Relaxed structures from a DFT study of Zn on Hf's site in HfZrO4 (P21)

They can include metastable forms and reference structures, such as a clean host or a free molecule. Learned potentials proposed many of the starting structures, and made any amorphous part.

A periodic cell (Hf15O64ZnZr16, charge -2), relaxed in r2SCAN:
96
Lattice="-0.0046 0 10.5321 10.0993 0 5.2652 -0.0023 10.1551 5.266" pbc="T T T"
O 2.18 0.743 1.931
Zr 1.166 2.518 2.411
Zr 3.842 0.017 2.774
O 2.884 3.234 3.332
O 5.215 1.274 3.849
O 0.2 1.284 3.87
O 0.196 6.372 3.88
O 0.187 3.83 4.064
O 2.858 0.734 4.577
O 7.856 0.75 4.564
O 2.872 5.772 4.577
Hf 3.861 2.541 5.087
Hf 1.166 0.018 5.42
Hf 6.206 0.001 5.438
Hf 1.175 5.08 5.443
O 2.187 3.269 5.947
O 7.247 3.269 5.961
O 2.227 8.168 5.995
O 4.833 1.278 6.464
O 9.794 1.335 6.547
O 4.86 6.339 6.467
O 4.867 3.809 6.677
O 2.133 0.701 7.183
O 7.165 0.68 7.202
O 2.128 5.72 7.226
O 7.204 5.783 7.194
Zr 1.165 2.549 7.743
Zr 6.234 2.538 7.728
Zr 1.175 7.634 7.711
Zr 6.234 7.631 7.74
Zr 8.951 0.028 8.017
Zr 3.836 0.018 8.093
Zr 3.862 5.079 8.075
Zr 8.922 5.108 8.079
O 2.892 3.246 8.598
O 7.935 3.261 8.601
O 2.885 8.336 8.622
O 7.942 8.316 8.617
O 0.037 1.388 9.01
O 5.246 1.275 9.125
O 0.171 6.376 9.144
O 5.233 6.352 9.127
O 5.23 3.809 9.345
O 0.201 3.854 9.342
O 0.19 8.911 9.319
O 5.251 8.884 9.329
O 2.866 0.762 9.793
O 7.9 0.753 9.816
O 2.847 5.833 9.84
O 7.904 5.823 9.841
Hf 3.837 2.507 10.356
Hf 8.931 2.548 10.352
Hf 3.871 7.63 10.366
Hf 8.97 7.672 10.375
Hf 6.229 0.014 10.689
Hf 1.158 5.12 10.716
Hf 6.227 5.078 10.7
O 2.208 3.335 11.228
O 7.252 3.279 11.225
O 2.187 8.36 11.235
O 7.24 8.355 11.224
O 4.867 1.276 11.717
O 9.903 1.28 11.689
O 4.848 6.346 11.722
O 9.893 6.336 11.733
O 9.903 3.811 11.938
O 4.85 8.884 11.928
O 4.882 3.811 11.955
O 9.872 8.841 11.958
O 7.207 0.717 12.444
O 2.146 5.812 12.472
O 7.202 5.787 12.456
Zr 6.235 2.547 13.006
Zr 6.228 7.635 12.99
Zr 1.161 7.676 13.023
Zr 8.925 0.021 13.337
Zr 3.848 5.07 13.322
Zr 8.913 5.097 13.341
O 7.908 3.298 13.884
O 2.908 8.302 13.875
O 7.924 8.318 13.881
O 5.235 6.337 14.382
O 5.23 3.808 14.611
O 0.2 8.931 14.572
O 5.252 8.894 14.593
O 7.895 5.834 15.113
Hf 8.955 2.516 15.632
Hf 3.888 7.596 15.621
Hf 8.92 7.647 15.618
Hf 6.228 5.063 15.966
Zn 1.351 9.995 15.967
O 7.243 8.364 16.504
O 9.888 6.39 17.017
O 9.918 3.859 17.189
O 4.858 8.89 17.197
O 9.899 8.914 17.178

A periodic cell (Hf15O64ZnZr16), relaxed in r2SCAN:
96
Lattice="-0.0046 0 10.5321 10.0993 0 5.2652 -0.0023 10.1551 5.266" pbc="T T T"
O 2.397 0.926 1.774
Zr 1.113 2.626 2.438
O 2.859 3.276 3.356
O 0.206 1.287 3.836
O 5.276 1.257 3.851
O 0.193 6.356 3.865
O 0.18 3.83 4.05
O 2.832 0.76 4.454
O 7.917 0.732 4.566
O 2.855 5.799 4.556
Hf 3.866 2.544 5.066
Hf 1.182 0.022 5.413
Hf 1.177 5.084 5.438
O 7.237 3.235 5.97
O 2.205 3.265 5.962
O 2.212 8.154 6.003
O 4.851 1.228 6.398
O 4.849 6.308 6.446
O 9.882 1.321 6.527
O 4.862 3.764 6.683
O 7.156 0.668 7.211
O 2.126 5.687 7.228
O 7.202 5.771 7.167
O 2.179 0.716 7.256
Zr 6.22 2.505 7.737
Zr 1.168 2.573 7.738
Zr 1.199 7.626 7.695
Zr 6.249 7.589 7.709
Zr 8.95 0.026 8.026
Zr 3.858 5.035 8.062
Zr 8.905 5.117 8.067
Zr 3.991 10.124 8.081
O 7.924 3.261 8.591
O 7.925 8.309 8.591
O 2.894 8.366 8.618
O 2.874 3.184 8.697
O 0.083 1.357 9.011
O 4.961 1.236 9.13
O 5.221 6.328 9.1
O 0.174 6.381 9.139
O 5.257 3.792 9.349
O 0.205 3.851 9.342
O 0.206 8.928 9.319
O 5.269 8.869 9.315
O 7.844 0.793 9.782
O 2.841 5.842 9.815
O 7.895 5.829 9.819
Hf 8.92 2.552 10.345
Hf 3.872 7.592 10.335
Hf 8.943 7.629 10.356
Hf 3.881 2.625 10.48
Hf 1.155 5.146 10.706
Hf 6.237 5.086 10.688
Hf 6.274 10.141 10.676
O 2.552 0.867 10.812
O 7.257 3.286 11.227
O 7.251 8.334 11.216
O 2.227 3.452 11.309
O 2.256 8.429 11.259
O 4.931 1.286 11.725
O 9.926 1.278 11.668
O 4.861 6.335 11.705
O 9.898 6.333 11.727
O 4.882 3.812 11.945
O 9.9 3.812 11.921
O 4.906 8.84 11.892
O 9.864 8.847 11.945
O 7.227 0.712 12.43
O 7.217 5.765 12.447
O 2.161 5.883 12.45
Zr 6.272 2.55 12.998
Zr 6.273 7.582 13.005
Zr 1.16 7.675 13.011
Zr 3.916 10.051 13.169
Zr 8.928 0.015 13.294
Zr 3.829 5.083 13.317
Zr 8.935 5.094 13.338
O 7.936 3.279 13.893
O 7.951 8.33 13.868
O 2.872 8.396 13.916
O 5.219 6.323 14.366
O 0.145 8.88 14.524
O 5.229 3.794 14.593
O 5.265 8.876 14.554
O 7.88 5.841 15.092
Hf 8.96 2.521 15.623
Hf 3.868 7.593 15.621
Hf 8.93 7.644 15.607
Zn 0.926 9.978 15.896
Hf 6.22 10.146 15.938
Hf 6.226 5.043 15.95
O 7.253 8.374 16.485
O 9.885 6.398 17.012
O 9.896 3.872 17.179
O 4.874 8.872 17.176
O 9.927 8.915 17.155

A periodic cell (Hf15O64ZnZr16, charge +2), relaxed in r2SCAN:
96
Lattice="-0.0046 0 10.5321 10.0993 0 5.2652 -0.0023 10.1551 5.266" pbc="T T T"
Zr 1.063 2.704 2.522
O 2.856 3.258 3.34
O 0.194 1.31 3.834
O 5.251 1.265 3.903
O 0.192 6.4 3.912
O 0.177 3.868 4.071
O 2.772 0.757 4.343
O 7.916 0.734 4.586
O 2.853 5.88 4.576
Hf 3.862 2.534 5.085
Hf 1.164 0.028 5.435
Hf 6.238 0.025 5.462
Hf 1.185 5.119 5.462
O 2.2 3.316 5.949
O 7.245 3.257 5.969
O 2.292 8.223 6.087
O 4.838 1.273 6.471
O 10.072 1.308 6.495
O 4.885 6.322 6.458
O 2.248 9.578 6.56
O 4.859 3.801 6.682
O 2.2 0.782 7.109
O 7.23 0.737 7.188
O 2.154 5.814 7.207
O 7.204 5.78 7.189
Zr 1.177 2.59 7.711
Zr 6.23 2.563 7.749
Zr 6.264 7.593 7.737
Zr 1.101 7.632 7.82
Zr 8.949 0.024 8.033
Zr 3.862 0.035 8.071
Zr 3.876 5.106 8.066
Zr 8.899 5.162 8.106
Zr 3.987 10.05 8.113
O 2.857 3.308 8.637
O 7.936 3.282 8.621
O 7.953 8.314 8.609
O 2.907 8.284 8.653
O 0.07 1.361 8.998
O 5.228 6.364 9.141
O 5.227 1.289 9.163
O 0.174 6.363 9.172
O 5.238 3.832 9.336
O 5.254 8.902 9.311
O 0.182 3.836 9.36
O 0.197 8.918 9.354
O 7.894 0.759 9.828
O 2.809 0.874 9.753
O 7.891 5.849 9.849
O 2.844 5.817 9.869
Zn 1.066 0.254 10.383
Hf 3.855 2.585 10.373
Hf 8.9 2.557 10.37
Hf 3.866 7.606 10.402
Hf 8.97 7.679 10.394
Hf 6.217 0.036 10.702
Hf 1.158 5.104 10.725
Hf 6.221 5.09 10.708
O 7.227 3.272 11.249
O 7.23 8.367 11.222
O 2.172 3.265 11.298
O 2.219 8.4 11.285
O 9.897 1.283 11.687
O 4.849 6.344 11.748
O 4.724 1.248 11.781
O 9.91 6.35 11.764
O 4.854 3.812 11.944
O 9.901 3.823 11.937
O 4.86 8.894 11.93
O 9.811 8.8 12.008
O 7.144 0.727 12.46
O 2.134 5.801 12.487
O 7.208 5.787 12.46
Zr 6.204 2.56 13.022
Zr 6.258 7.637 12.969
Zr 1.165 7.678 13.048
Zr 8.882 0.01 13.304
Zr 3.84 5.085 13.325
Zr 8.904 5.088 13.352
O 7.901 3.272 13.908
O 7.946 8.334 13.893
O 2.891 8.382 13.961
O 5.254 6.344 14.387
O 5.198 3.807 14.61
O 0.184 8.949 14.596
O 5.303 8.907 14.561
O 7.897 5.834 15.12
Hf 8.937 2.526 15.637
Hf 4.043 7.581 15.565
Hf 8.923 7.639 15.654
Hf 6.24 5.035 15.967
O 7.268 8.397 16.513
O 9.902 6.396 17.038
O 9.858 3.871 17.214
O 4.895 8.84 17.165
O 9.926 8.919 17.201

A periodic cell (Hf15O64ZnZr16, charge -1, atomic moments summing to 0.9 μB), relaxed in r2SCAN:
96
Lattice="-0.0046 0 10.5321 10.0993 0 5.2652 -0.0023 10.1551 5.266" pbc="T T T"
O 2.167 0.704 1.917
Zr 1.145 2.546 2.421
O 2.884 3.224 3.319
O 0.202 1.288 3.868
O 5.222 1.272 3.851
O 0.199 6.381 3.879
O 0.187 3.836 4.058
O 2.834 0.74 4.521
O 7.866 0.75 4.563
O 2.876 5.763 4.573
Hf 3.865 2.554 5.082
Hf 1.15 0.016 5.426
Hf 6.216 0.007 5.439
Hf 1.178 5.088 5.445
O 2.185 3.267 5.941
O 7.244 3.265 5.962
O 2.233 8.152 5.997
O 4.822 1.27 6.448
O 4.867 6.334 6.465
O 9.794 1.344 6.556
O 4.865 3.803 6.671
O 2.148 0.707 7.179
O 7.155 0.685 7.206
O 2.127 5.71 7.231
O 7.209 5.782 7.187
Zr 6.232 2.54 7.728
Zr 1.159 2.562 7.74
Zr 1.197 7.627 7.72
Zr 6.25 7.618 7.735
Zr 8.938 0.043 8.022
Zr 3.899 10.149 8.044
Zr 3.865 5.07 8.071
Zr 8.924 5.116 8.076
O 2.895 3.225 8.606
O 7.933 3.268 8.6
O 2.899 8.332 8.617
O 7.962 8.316 8.605
O 0.046 1.39 9.011
O 5.202 1.268 9.122
O 5.235 6.349 9.123
O 0.182 6.377 9.145
O 5.235 3.808 9.341
O 0.199 3.857 9.337
O 0.193 8.917 9.315
O 5.253 8.886 9.329
O 7.89 0.763 9.807
O 2.853 5.826 9.837
O 7.907 5.829 9.834
O 2.835 0.731 9.851
Hf 3.848 2.532 10.372
Hf 8.928 2.558 10.35
Hf 3.872 7.62 10.364
Hf 8.967 7.672 10.365
Hf 6.231 0.009 10.689
Hf 1.16 5.118 10.71
Hf 6.233 5.081 10.697
O 2.199 3.316 11.231
O 7.25 3.282 11.226
O 2.196 8.37 11.23
O 7.249 8.362 11.222
O 4.856 1.268 11.722
O 9.9 1.285 11.687
O 4.856 6.348 11.721
O 9.894 6.358 11.738
O 4.874 3.806 11.943
O 9.901 3.821 11.931
O 4.855 8.883 11.932
O 9.915 8.884 11.926
O 7.205 0.719 12.443
O 2.149 5.813 12.465
O 7.203 5.789 12.453
Zr 6.241 2.552 13.004
Zr 6.236 7.629 12.994
Zr 1.172 7.672 13.016
Zr 8.93 0.036 13.336
Zr 3.849 5.074 13.317
Zr 8.916 5.104 13.338
Zr 3.838 10.15 13.345
O 7.909 3.302 13.883
O 2.912 8.301 13.874
O 7.953 8.32 13.855
O 5.237 6.335 14.378
O 5.228 3.809 14.603
O 0.211 8.945 14.583
O 5.262 8.888 14.59
O 7.897 5.841 15.105
Hf 8.953 2.52 15.625
Hf 3.895 7.584 15.619
Hf 8.929 7.644 15.614
Hf 6.235 5.06 15.962
Zn 1.317 9.965 16.007
O 7.252 8.367 16.493
O 9.894 6.393 17.013
O 9.918 3.864 17.188
O 4.875 8.879 17.193
O 9.909 8.917 17.183

A periodic cell (Hf15O64ZnZr16, charge +1, atomic moments summing to 0.9 μB), relaxed in r2SCAN:
96
Lattice="-0.0046 0 10.5321 10.0993 0 5.2652 -0.0023 10.1551 5.266" pbc="T T T"
Zr 1.056 2.703 2.51
O 2.859 3.255 3.332
O 0.198 1.299 3.82
O 5.257 1.269 3.9
O 0.198 6.396 3.914
O 0.178 3.86 4.072
O 2.781 0.752 4.352
O 7.914 0.734 4.59
O 2.854 5.878 4.581
Hf 3.859 2.536 5.083
Hf 1.169 0.023 5.433
Hf 6.242 0.024 5.467
Hf 1.188 5.115 5.466
O 2.198 3.307 5.949
O 7.239 3.252 5.971
O 2.306 8.283 6.086
O 4.833 1.266 6.467
O 10.054 1.325 6.493
O 4.887 6.316 6.456
O 2.315 9.625 6.538
O 4.862 3.796 6.691
O 2.19 0.761 7.137
O 7.225 0.732 7.194
O 2.15 5.809 7.21
O 7.205 5.778 7.194
Zr 1.166 2.581 7.719
Zr 6.272 7.589 7.74
Zr 6.23 2.557 7.754
Zr 1.099 7.627 7.814
Zr 8.959 0.013 8.017
Zr 3.865 0.017 8.067
Zr 3.867 5.098 8.066
Zr 8.901 5.165 8.116
Zr 4.001 10.052 8.119
O 2.865 3.276 8.634
O 7.934 3.284 8.616
O 2.9 8.293 8.645
O 7.95 8.319 8.614
O 0.037 1.377 8.979
O 5.221 6.362 9.135
O 5.209 1.282 9.16
O 0.17 6.365 9.17
O 5.235 3.83 9.344
O 0.199 8.914 9.348
O 5.254 8.902 9.319
O 0.181 3.843 9.362
O 7.895 0.754 9.825
O 2.772 0.866 9.784
O 2.84 5.811 9.866
O 7.893 5.85 9.851
Zn 1.01 0.232 10.394
Hf 8.894 2.548 10.36
Hf 3.857 2.591 10.384
Hf 3.858 7.601 10.394
Hf 8.982 7.689 10.396
Hf 6.226 0.033 10.702
Hf 1.151 5.11 10.728
Hf 6.226 5.092 10.707
O 7.228 3.27 11.243
O 7.239 8.373 11.229
O 2.173 3.272 11.294
O 2.219 8.396 11.28
O 9.906 1.282 11.669
O 4.847 6.345 11.742
O 4.719 1.247 11.78
O 9.911 6.349 11.761
O 4.86 3.814 11.949
O 9.899 3.82 11.943
O 4.864 8.891 11.937
O 9.855 8.818 11.988
O 7.149 0.737 12.459
O 2.133 5.803 12.491
O 7.203 5.785 12.462
Zr 6.211 2.567 13.02
Zr 6.272 7.637 12.973
Zr 1.165 7.685 13.05
Zr 8.886 0.01 13.3
Zr 3.838 5.084 13.325
Zr 8.899 5.088 13.353
O 7.89 3.291 13.911
O 7.95 8.327 13.889
O 2.898 8.381 13.963
O 5.252 6.347 14.385
O 5.193 3.811 14.615
O 0.181 8.94 14.576
O 5.302 8.905 14.571
O 7.895 5.836 15.123
Hf 8.935 2.527 15.633
Hf 4.046 7.578 15.566
Hf 8.911 7.643 15.648
Hf 6.244 5.029 15.973
O 7.269 8.399 16.519
O 9.898 6.405 17.041
O 9.861 3.884 17.216
O 4.91 8.838 17.177
O 9.928 8.924 17.194

A periodic cell (Hf31O128ZnZr32, charge -2), relaxed in r2SCAN:
192
Lattice="10.1016 -10.1551 -0.0009 -10.1016 -10.1551 0.0009 -10.097 0 -10.5312" pbc="T T T"
Hf -13.96 -15.245 -10.362
Hf -8.928 -15.208 -10.358
Zn -18.847 -10.307 -10.367
Hf -3.873 -10.156 -10.356
Hf -13.979 -10.143 -10.369
Hf -8.924 -10.14 -10.365
Hf -13.972 -5.07 -10.367
Hf -8.918 -5.067 -10.354
O -7.881 -16.982 -9.832
O -2.855 -11.957 -9.841
O -12.944 -11.943 -9.827
O -7.899 -11.941 -9.835
O -12.944 -6.869 -9.835
O -7.903 -6.891 -9.843
O -2.839 -6.881 -9.832
O -7.873 -1.979 -9.804
O -5.244 -13.957 -9.341
O -10.295 -13.931 -9.329
O -15.326 -8.87 -9.343
O -10.293 -8.872 -9.34
O -5.255 -8.88 -9.336
O -10.303 -3.819 -9.334
O -5.231 -3.812 -9.332
O -0.298 -8.822 -9.241
O -10.262 -16.461 -9.136
O -5.219 -16.492 -9.118
O -0.219 -11.464 -9.103
O -15.33 -11.415 -9.132
O -10.279 -11.405 -9.133
O -5.242 -11.423 -9.127
O -10.282 -6.346 -9.13
O -5.227 -6.347 -9.125
O -7.916 -19.57 -8.599
O -12.985 -14.521 -8.606
O -7.936 -14.493 -8.606
O -2.898 -14.529 -8.603
O -2.928 -9.476 -8.589
O -12.987 -9.439 -8.615
O -7.944 -9.447 -8.609
O -7.964 -4.433 -8.579
Zr -8.926 -17.803 -8.114
Zr -13.971 -12.678 -8.064
Zr -8.916 -12.668 -8.064
Zr -3.857 -12.679 -8.068
Zr -13.974 -7.6 -8.066
Zr -8.91 -7.597 -8.068
Zr -3.851 -7.615 -8.073
Zr -8.919 -2.517 -8.089
Zr -16.361 -10.136 -7.752
Zr -1.142 -10.127 -7.774
Zr -11.271 -15.221 -7.733
Zr -6.24 -15.23 -7.735
Zr -11.287 -10.137 -7.74
Zr -6.226 -10.136 -7.733
Zr -11.28 -5.057 -7.738
Zr -6.231 -5.07 -7.733
O -7.214 -17.058 -7.186
O -12.256 -11.982 -7.192
O -7.209 -11.972 -7.184
O -2.166 -11.992 -7.183
O -12.254 -6.904 -7.198
O -7.194 -6.916 -7.196
O -2.156 -6.897 -7.189
O -7.208 -1.819 -7.176
O -4.875 -13.953 -6.674
O -9.918 -13.947 -6.665
O -14.976 -8.876 -6.676
O -9.923 -8.874 -6.693
O -4.871 -8.872 -6.668
O -9.92 -3.799 -6.668
O -4.866 -3.8 -6.67
O 0.205 -8.875 -6.64
O -9.91 -16.486 -6.46
O -4.85 -16.49 -6.461
O -14.944 -11.419 -6.461
O -9.905 -11.41 -6.476
O -4.857 -11.411 -6.466
O 0.196 -11.407 -6.465
O -9.903 -6.336 -6.469
O -4.852 -6.338 -6.462
O -7.254 -14.482 -5.96
O -2.201 -14.49 -5.967
O -12.308 -9.405 -5.977
O -7.251 -9.403 -5.973
O -2.199 -9.398 -5.973
O -7.245 -4.332 -5.96
O -2.197 -4.324 -5.962
O 2.86 -9.413 -5.949
Hf -6.229 -17.761 -5.446
Hf -11.271 -12.677 -5.433
Hf -6.223 -12.679 -5.429
Hf -1.173 -12.68 -5.449
Hf -11.275 -7.604 -5.442
Hf -6.223 -7.607 -5.43
Hf -1.168 -7.609 -5.442
Hf -6.221 -2.525 -5.441
Hf -8.93 -15.218 -5.089
Hf -3.877 -15.221 -5.096
Hf -13.982 -10.14 -5.095
Hf -8.927 -10.144 -5.107
Hf -3.873 -10.142 -5.101
Hf 1.17 -10.139 -5.101
Hf -8.928 -5.064 -5.098
Hf -3.874 -5.067 -5.097
O -2.848 -17.022 -4.572
O -7.902 -11.944 -4.564
O -2.843 -11.94 -4.564
O 2.204 -11.944 -4.563
O -7.899 -6.859 -4.583
O -2.847 -6.866 -4.568
O 2.202 -6.864 -4.562
O -2.849 -1.792 -4.566
O -5.247 -13.951 -4.07
O -0.195 -13.945 -4.069
O -10.289 -8.873 -4.117
O -5.245 -8.87 -4.065
O -0.198 -8.867 -4.057
O 4.851 -8.872 -4.072
O -5.242 -3.793 -4.068
O -0.198 -3.785 -4.055
O -5.225 -16.494 -3.861
O -0.185 -16.488 -3.864
O -10.291 -11.404 -3.882
O -5.229 -11.412 -3.868
O -0.18 -11.408 -3.863
O 4.873 -11.413 -3.862
O -5.229 -6.33 -3.863
O -0.183 -6.326 -3.856
O -2.892 -19.59 -3.351
O -7.955 -9.444 -3.359
O -7.952 -14.519 -3.331
O -2.89 -14.511 -3.349
O 2.157 -14.514 -3.345
O -2.889 -9.436 -3.348
O 2.15 -9.44 -3.339
O -2.894 -4.364 -3.342
Zr -3.855 -17.759 -2.793
Zr -3.875 -12.671 -2.804
Zr 1.183 -12.675 -2.804
Zr -8.931 -12.638 -2.773
Zr -8.931 -7.606 -2.792
Zr -3.871 -7.594 -2.797
Zr 1.18 -7.592 -2.801
Zr -3.856 -2.519 -2.791
Zr -6.239 -15.22 -2.474
Zr -1.185 -15.216 -2.46
Zr -11.264 -10.133 -2.457
Zr -1.185 -10.132 -2.47
Zr 3.867 -10.137 -2.477
Zr -6.235 -5.061 -2.465
Zr -6.261 -10.133 -2.435
Zr -1.182 -5.043 -2.45
O -2.182 -17.016 -1.915
O -7.183 -12.008 -1.929
O -2.157 -11.973 -1.927
O 2.891 -11.976 -1.924
O -7.213 -6.885 -1.937
O -2.155 -6.898 -1.925
O 2.897 -6.917 -1.932
O -2.156 -1.829 -1.913
O -10.049 -8.772 -1.518
O -4.857 -13.967 -1.414
O 0.176 -13.934 -1.405
O -4.841 -8.878 -1.411
O 0.182 -8.867 -1.405
O 5.221 -8.878 -1.411
O -4.869 -3.796 -1.407
O 0.196 -3.786 -1.388
O -4.861 -16.498 -1.196
O 0.203 -16.458 -1.195
O -9.893 -11.381 -1.228
O -4.842 -11.416 -1.204
O 0.196 -11.402 -1.203
O 5.24 -11.414 -1.201
O -4.863 -6.339 -1.197
O 0.198 -6.328 -1.198
O -2.202 -14.468 -0.695
O 2.844 -14.469 -0.707
O -7.226 -9.385 -0.743
O -2.194 -9.408 -0.699
O 2.848 -9.412 -0.703
O 7.869 -9.408 -0.699
O 2.874 -4.379 -0.693
O -2.197 -4.328 -0.696
Hf -1.134 -17.801 -0.164
Hf -6.214 -12.71 -0.175
Hf -1.175 -12.675 -0.173
Hf 3.878 -12.686 -0.17
Hf -6.262 -7.644 -0.184
Hf -1.174 -7.602 -0.172
Hf 3.88 -7.609 -0.174
Hf -1.124 -2.476 -0.159

A periodic cell (Hf31O128ZnZr32), relaxed in r2SCAN:
192
Lattice="10.1016 -10.1551 -0.0009 -10.1016 -10.1551 0.0009 -10.097 0 -10.5312" pbc="T T T"
Hf -13.972 -15.246 -10.369
Hf -8.939 -15.173 -10.35
Zn -19.271 -10.333 -10.419
Hf -13.98 -10.164 -10.365
Hf -3.876 -10.16 -10.362
Hf -8.923 -10.139 -10.364
Hf -13.96 -5.054 -10.354
Hf -8.921 -5.072 -10.357
O -17.622 -9.295 -10.269
O -2.874 -11.972 -9.842
O -12.946 -11.941 -9.834
O -7.902 -11.934 -9.834
O -12.938 -6.857 -9.819
O -7.899 -6.89 -9.843
O -2.841 -6.884 -9.835
O -7.891 -1.978 -9.79
O -7.871 -16.863 -9.748
O -5.246 -13.956 -9.339
O -10.31 -13.92 -9.313
O -15.254 -8.853 -9.317
O -10.296 -8.871 -9.345
O -5.247 -8.883 -9.342
O -0.202 -8.832 -9.259
O -10.301 -3.821 -9.332
O -5.237 -3.814 -9.333
O -5.216 -16.486 -9.108
O -10.294 -16.441 -9.128
O -0.239 -11.465 -9.116
O -15.318 -11.426 -9.136
O -10.281 -11.397 -9.13
O -5.241 -11.418 -9.121
O -10.28 -6.344 -9.131
O -5.225 -6.35 -9.124
O -7.691 -19.389 -8.786
O -12.996 -14.529 -8.609
O -2.887 -14.523 -8.603
O -7.946 -14.448 -8.596
O -12.968 -9.454 -8.606
O -2.9 -9.462 -8.6
O -7.941 -9.445 -8.603
O -7.963 -4.444 -8.575
Zr -8.98 -17.684 -8.085
Zr -13.946 -12.707 -8.066
Zr -3.857 -12.68 -8.064
Zr -8.921 -12.649 -8.055
Zr -13.926 -7.598 -8.054
Zr -8.911 -7.594 -8.069
Zr -3.853 -7.612 -8.074
Zr -8.899 -2.529 -8.097
Zr -1.145 -10.128 -7.764
Zr -11.292 -15.191 -7.713
Zr -6.262 -15.213 -7.734
Zr -16.211 -10.178 -7.694
Zr -11.269 -10.132 -7.727
Zr -6.227 -10.137 -7.734
Zr -11.264 -5.056 -7.734
Zr -6.229 -5.079 -7.73
O -7.232 -17.02 -7.162
O -12.236 -11.997 -7.193
O -7.211 -11.964 -7.172
O -2.166 -11.973 -7.18
O -12.228 -6.908 -7.185
O -7.194 -6.926 -7.182
O -2.157 -6.892 -7.179
O -7.192 -1.793 -7.176
O -4.879 -13.964 -6.681
O -9.92 -13.937 -6.652
O -9.906 -8.87 -6.679
O -4.86 -8.883 -6.682
O 0.227 -8.865 -6.674
O -9.914 -3.8 -6.663
O -4.866 -3.803 -6.667
O -14.93 -8.883 -6.648
O -9.913 -16.471 -6.466
O -4.852 -16.501 -6.468
O -14.92 -11.422 -6.464
O -4.85 -11.422 -6.468
O 0.204 -11.401 -6.481
O -9.888 -6.334 -6.459
O -9.889 -11.399 -6.447
O -4.853 -6.342 -6.449
O 2.832 -9.394 -6.077
O -7.26 -14.47 -5.961
O -2.2 -14.485 -5.97
O -12.284 -9.413 -5.957
O -2.173 -9.395 -5.968
O -7.25 -4.328 -5.959
O -2.21 -4.329 -5.952
O -7.24 -9.41 -5.931
Hf -6.22 -12.7 -5.451
Hf -1.156 -12.685 -5.456
Hf -6.23 -17.756 -5.45
Hf -11.27 -12.676 -5.424
Hf -11.255 -7.606 -5.43
Hf -6.221 -7.612 -5.429
Hf -1.177 -7.598 -5.434
Hf -6.222 -2.545 -5.434
Hf -8.928 -15.214 -5.08
Hf -3.871 -15.235 -5.106
Hf -3.834 -10.157 -5.136
Hf -13.956 -10.142 -5.071
Hf -8.918 -10.143 -5.082
Hf 1.175 -10.142 -5.116
Hf -8.927 -5.067 -5.09
Hf -3.878 -5.085 -5.077
O -2.845 -17.034 -4.573
O -2.823 -11.949 -4.564
O 2.21 -11.943 -4.571
O 2.204 -6.859 -4.561
O -2.843 -1.787 -4.557
O -7.852 -11.906 -4.516
O -7.882 -6.866 -4.54
O -2.859 -6.894 -4.539
O -5.235 -13.962 -4.078
O -0.19 -13.946 -4.064
O -10.261 -8.875 -4.091
O -5.222 -8.907 -4.103
O -0.202 -8.874 -4.074
O 4.841 -8.884 -4.079
O -5.258 -3.824 -4.061
O -0.196 -3.789 -4.053
O -5.227 -16.5 -3.869
O -0.186 -16.488 -3.857
O -5.187 -11.453 -3.898
O -10.278 -11.413 -3.876
O -0.169 -11.404 -3.874
O 4.871 -11.426 -3.868
O -0.181 -6.335 -3.864
O -5.233 -6.371 -3.825
O 2.168 -9.432 -3.383
O -2.894 -19.584 -3.343
O -7.939 -14.5 -3.34
O -2.885 -14.536 -3.347
O 2.155 -14.53 -3.327
O -2.926 -9.467 -3.324
O -2.896 -4.37 -3.339
O -7.928 -9.444 -3.217
Zr -3.862 -17.752 -2.795
Zr -8.938 -12.662 -2.771
Zr -3.828 -12.717 -2.794
Zr 1.184 -12.673 -2.803
Zr -8.936 -7.588 -2.765
Zr -3.891 -7.64 -2.766
Zr 1.184 -7.603 -2.801
Zr -3.876 -2.536 -2.791
Zr -6.18 -10.255 -2.608
Zr -6.235 -15.228 -2.478
Zr -1.179 -15.222 -2.452
Zr -11.283 -10.143 -2.468
Zr -1.181 -10.142 -2.483
Zr 3.868 -10.142 -2.477
Zr -1.187 -5.065 -2.463
Zr -6.248 -5.089 -2.447
O -2.173 -17.034 -1.911
O -2.142 -11.978 -1.928
O 2.886 -11.975 -1.926
O -7.221 -11.932 -1.88
O -2.174 -6.904 -1.926
O 2.892 -6.912 -1.933
O -2.191 -1.833 -1.917
O -7.231 -6.948 -1.823
O -10.018 -8.815 -1.487
O -4.869 -13.972 -1.418
O 0.176 -13.933 -1.397
O -5.14 -8.909 -1.386
O 0.16 -8.878 -1.415
O 5.228 -8.884 -1.414
O -4.88 -3.815 -1.405
O 0.184 -3.813 -1.397
O -9.96 -11.447 -1.264
O -4.862 -16.501 -1.2
O 0.196 -16.467 -1.176
O -4.837 -11.425 -1.229
O 0.191 -11.398 -1.203
O 5.232 -11.419 -1.2
O -4.842 -6.355 -1.167
O 0.191 -6.342 -1.2
O -2.213 -14.463 -0.701
O 2.844 -14.472 -0.701
O -2.269 -9.367 -0.735
O 2.838 -9.404 -0.72
O 7.89 -9.423 -0.69
O 2.861 -4.36 -0.707
O -2.2 -4.337 -0.702
Hf -1.149 -17.803 -0.164
Hf -6.24 -12.713 -0.165
Hf -1.17 -12.673 -0.169
Hf 3.872 -12.684 -0.166
Hf -1.177 -7.6 -0.172
Hf 3.877 -7.616 -0.176
Hf -1.175 -2.53 -0.167
Hf -6.217 -7.521 -0.042
